Relaxed point defects in Cd2TaAlO6 (R3)

Each is one defect in a periodic cell, named by the atoms that it adds and removes. Nearby atoms may have rearranged, and its site needn't be the most stable one. Unless it was free, the lattice is the bulk crystal's, which may come from another functional.

One O vacancy (Al8Cd16O47Ta8), relaxed in r2SCAN:
79
Lattice="5.2333 9.0644 0 0 -18.1288 0 0 6.0429 -9.9666" pbc="T T T"
Cd 2.584 -4.574 -9.556
Cd 0.057 -9.135 -9.454
Cd 2.613 4.567 -9.543
Cd 5.227 9.084 -9.538
O 0.876 -7.275 -8.553
O 3.697 -6.228 -8.581
O 0.604 -4.62 -8.557
O 3.491 -2.778 -8.589
O 1.087 -1.651 -8.551
O 0.911 1.785 -8.573
O 3.677 2.887 -8.551
O 3.56 6.381 -8.617
O 3.198 9.028 -8.626
O 3.256 -0.1 -8.528
O 0.639 4.44 -8.518
O 1.114 -10.836 -8.285
Ta 0.008 -3.015 -7.663
Ta 2.582 -7.497 -7.641
Ta 5.087 -3.087 -7.629
Ta 2.611 1.532 -7.643
Al 2.721 7.696 -7.443
Al 2.573 -1.463 -7.293
Al 5.191 3.045 -7.301
Al 5.224 12.045 -7.322
O 4.5 -4.581 -6.454
O 2.023 -9.043 -6.403
O 1.598 -6.261 -6.392
O 1.55 -2.76 -6.379
O 4.195 -1.778 -6.379
O 2.007 0.045 -6.374
O 4.2 1.75 -6.385
O 1.609 2.772 -6.388
O 4.581 4.591 -6.397
O 4.197 7.327 -6.411
O 4.189 10.782 -6.392
Cd 2.378 4.939 -5.862
Cd 5.21 -0.004 -5.473
Cd 2.573 -4.5 -5.414
Cd 0.012 -0.007 -5.434
Cd 0.143 -12.13 -4.59
Cd 2.594 1.644 -4.558
Cd 2.633 -7.563 -4.539
Cd 5.156 6.009 -4.54
O 0.925 -10.278 -3.574
O 3.717 -9.231 -3.555
O 0.639 -7.636 -3.588
O 1.105 -4.675 -3.57
O 3.331 -3.118 -3.582
O 0.918 -1.282 -3.57
O 3.688 -0.12 -3.587
O 1.07 -13.8 -3.452
O 3.524 -5.799 -3.534
O 0.623 1.395 -3.526
O 3.54 3.297 -3.515
O 3.221 5.954 -3.537
Ta 2.62 -10.569 -2.654
Ta 0.009 -6.03 -2.678
Ta 2.653 -1.517 -2.72
Ta 5.224 -6.06 -2.612
Al 0.018 -9.054 -2.331
Al 2.635 -4.534 -2.3
Al 0.019 -0.016 -2.295
Al 2.614 4.525 -2.314
O 2.01 -12.059 -1.382
O 1.629 -9.309 -1.383
O 1.581 -5.783 -1.383
O 2.065 -2.991 -1.417
O 4.214 -1.262 -1.418
O 1.642 -0.279 -1.395
O 4.691 1.537 -1.402
O 4.249 4.289 -1.386
O 4.212 7.781 -1.382
O 4.684 -7.563 -1.312
O 4.218 -4.825 -1.345
O 1.588 3.242 -1.321
Cd 2.661 1.496 -0.594
Cd 2.613 -7.524 -0.509
Cd 0.037 -3.023 -0.525
Cd 5.2 -3.043 -0.513
